Relaxed point defects in SiSeS (P21/c)

Each is one defect in a periodic cell, named by the atoms that it adds and removes. Nearby atoms may have rearranged, and its site needn't be the most stable one. Unless it was free, the lattice is the bulk crystal's, which may come from another functional.

I in place of one Se atom (IS16Se15Si16, charge -1), relaxed in r2SCAN+rVV10:
48
Lattice="5.0347 -7.6851 5.6134 5.0347 7.6851 5.6134 -3.2261 0 11.9167" pbc="T T T"
I 0.958 0.984 3.02
Se 3.24 -2.858 5.483
S 3.643 0.885 5.604
Se 3.289 4.768 5.624
S -0.247 -0.805 6.002
Si 5.657 1.001 6.309
Si 3.537 -2.732 7.714
Si 3.583 4.825 7.896
S 5.534 -2.867 8.482
Se 2.531 -0.876 8.573
Se 6.002 0.986 8.567
S 2.855 2.94 8.594
S 5.591 4.708 8.606
S 2.716 -4.455 8.708
Se -0.702 0.982 8.918
Si 4.872 2.812 9.307
Si 4.144 -3.514 10.055
Si 3.161 -1.442 10.758
Si 2.802 6.719 10.861
S 8.73 0.812 11.191
S 2.22 0.553 11.499
Se 5.181 2.835 11.558
Se 1.695 4.856 11.555
Se 5.227 -4.765 11.667
Se 1.487 -2.89 11.679
S 5.075 -0.875 11.672
S -1.837 -0.972 11.818
Si 4.022 -6.589 12.277
Si 4.125 0.916 12.254
Si -2.532 0.916 12.531
Si 2.006 4.815 13.819
Si 1.904 -2.854 13.868
Se 7.519 -0.995 14.21
Se 0.847 -0.955 14.529
Se 4.437 0.974 14.537
S 1.293 2.909 14.472
S 4.011 4.7 14.536
S 1.203 -4.745 14.607
S 3.917 -2.95 14.606
Si 3.296 2.795 15.218
Si 3.229 -4.858 15.26
Si 1.138 -0.988 16.774
Si 1.166 6.604 16.787
S 7.073 0.932 17.122
Se 3.597 -4.889 17.51
S 3.145 -0.883 17.509
Se 3.555 2.833 17.494
Se 5.856 -1.064 20.143

I in place of one Se atom (IS16Se15Si16, atomic moments summing to 0.5 μB), loosely relaxed in r2SCAN+rVV10:
48
Lattice="5.0347 -7.6851 5.6134 5.0347 7.6851 5.6134 -3.2261 0 11.9167" pbc="T T T"
I 1.265 0.947 3.291
Se 3.331 -2.887 5.645
Se 3.237 4.783 5.597
S 3.715 0.843 5.655
S -0.247 -0.883 6.05
Si 5.317 -6.54 6.212
Si 3.634 4.841 7.844
Si 3.645 -2.874 7.906
S 5.651 4.701 8.548
S 2.959 -4.793 8.602
Se 2.491 -1.039 8.584
Se 6.028 0.989 8.558
S 2.898 2.96 8.556
S 5.641 -2.955 8.693
Se -0.719 0.965 8.989
Si 4.908 2.831 9.274
Si 4.884 -4.769 9.507
Si 9.28 -1.011 10.434
Si 2.804 -1 10.851
S 8.394 0.856 10.922
Si 2.812 6.658 10.853
S 2.084 0.898 11.519
Se 5.204 2.882 11.543
Se 1.7 4.797 11.525
Se 1.627 -2.798 11.573
S 4.816 -0.875 11.561
Se 5.081 -4.762 11.757
S -2.084 -0.77 11.968
Si 4.094 1.024 12.24
Si 4.014 -6.694 12.349
Si 1.986 -2.822 13.826
Si 1.989 4.816 13.796
Se 7.619 -0.956 14.186
S 1.249 -4.708 14.492
S 3.991 -2.938 14.539
Se 4.42 0.998 14.501
S 1.278 2.919 14.482
S 3.989 4.72 14.548
Se 0.895 -0.977 14.585
Si 3.277 2.821 15.23
Si 3.248 -4.82 15.259
Si 1.224 -1.032 16.85
S 7.077 0.851 17.152
Se 3.496 -4.801 17.495
S 3.24 -0.9 17.538
Se 3.591 2.863 17.491
Si 2.516 0.997 18.222
Se 5.854 -1.05 20.077

I in place of one Se atom (IS32Se31Si32, charge +1), relaxed in r2SCAN+rVV10:
96
Lattice="3.2261 7.6851 -11.9167 -3.2261 7.6851 11.9167 10.0694 0 11.2269" pbc="T T T"
S 2.972 6.816 -5.931
Se 3.358 10.562 -5.857
Si 2.212 8.676 -5.205
Se 5.689 6.691 -3.306
S 2.181 4.77 -2.983
Se 2.558 8.66 -2.96
S 2.163 12.401 -2.968
Si 1.476 2.865 -2.341
Si 1.43 10.515 -2.266
Si 6.005 6.673 -1.044
S 5.276 8.564 -0.357
Se 8.409 10.534 -0.356
Se 4.896 4.823 -0.327
S 8.016 6.796 -0.332
Se 1.804 2.851 -0.051
S 1.38 14.433 -0.089
S 1.365 6.793 0.022
Se 1.747 10.535 -0.007
Si 0.683 0.979 0.444
Si 7.287 8.687 0.353
Si 0.634 8.687 0.709
Si 5.207 4.856 1.936
Si 5.211 12.521 1.927
Se 10.727 6.707 2.304
S 4.478 2.962 2.62
S 7.217 4.722 2.647
Se 7.6 8.658 2.617
S 4.472 10.639 2.619
S 7.22 12.39 2.636
Se 4.078 6.693 2.65
Se 4.113 14.378 2.657
I 1.019 0.95 3.01
S 0.536 4.774 3.041
Se 0.955 8.673 2.969
S 0.562 12.41 2.974
Si 6.491 2.829 3.331
Si 6.484 10.504 3.332
Si -0.164 10.518 3.674
Si -0.291 3.023 3.86
Si 11.026 6.684 4.57
Si 4.393 6.673 4.914
Si 4.416 14.347 4.926
Se 9.909 4.844 5.277
S 10.294 8.579 5.263
S 3.68 0.868 5.615
Se 6.803 2.854 5.595
Se 3.281 4.824 5.631
S 6.405 6.799 5.62
S 3.662 8.562 5.599
Se 6.79 10.536 5.595
Se 3.286 12.509 5.628
S 6.427 14.486 5.63
Se 0.152 10.548 5.933
S -0.253 6.809 5.962
Si 5.697 1.007 6.315
Si 5.674 8.69 6.31
Si -0.97 8.707 6.637
Si 10.23 4.881 7.541
Si 10.226 12.518 7.534
Si 3.592 4.851 7.896
Si 3.586 12.533 7.897
S 9.525 2.976 8.222
S 9.495 10.632 8.229
Se 9.075 14.352 8.236
Se 9.1 6.706 8.272
Se 6.003 0.989 8.579
S 2.863 2.961 8.588
S 5.605 4.72 8.604
Se 2.469 6.692 8.608
Se 5.986 8.667 8.573
S 2.853 10.644 8.581
S 5.598 12.401 8.603
Se -0.631 8.704 8.899
Si 4.877 2.83 9.293
Si 4.866 10.51 9.288
Si 9.425 6.678 10.533
Si 9.395 14.302 10.484
Si 2.786 6.672 10.871
S 8.715 0.868 11.167
Se 8.313 4.815 11.247
S 8.689 8.559 11.227
Se 8.279 12.495 11.247
Se 1.669 4.822 11.582
S 4.796 6.798 11.585
S 2.054 8.562 11.558
Se 5.177 10.537 11.554
Si 4.066 8.691 12.268
Si 8.586 4.896 13.499
Si 8.614 12.536 13.514
S 7.852 2.995 14.243
Se 7.467 6.725 14.219
S 7.887 10.652 14.207
Se 4.386 8.674 14.533
Si 7.801 6.69 16.49
Se 6.684 4.836 17.186
S 7.081 8.585 17.17
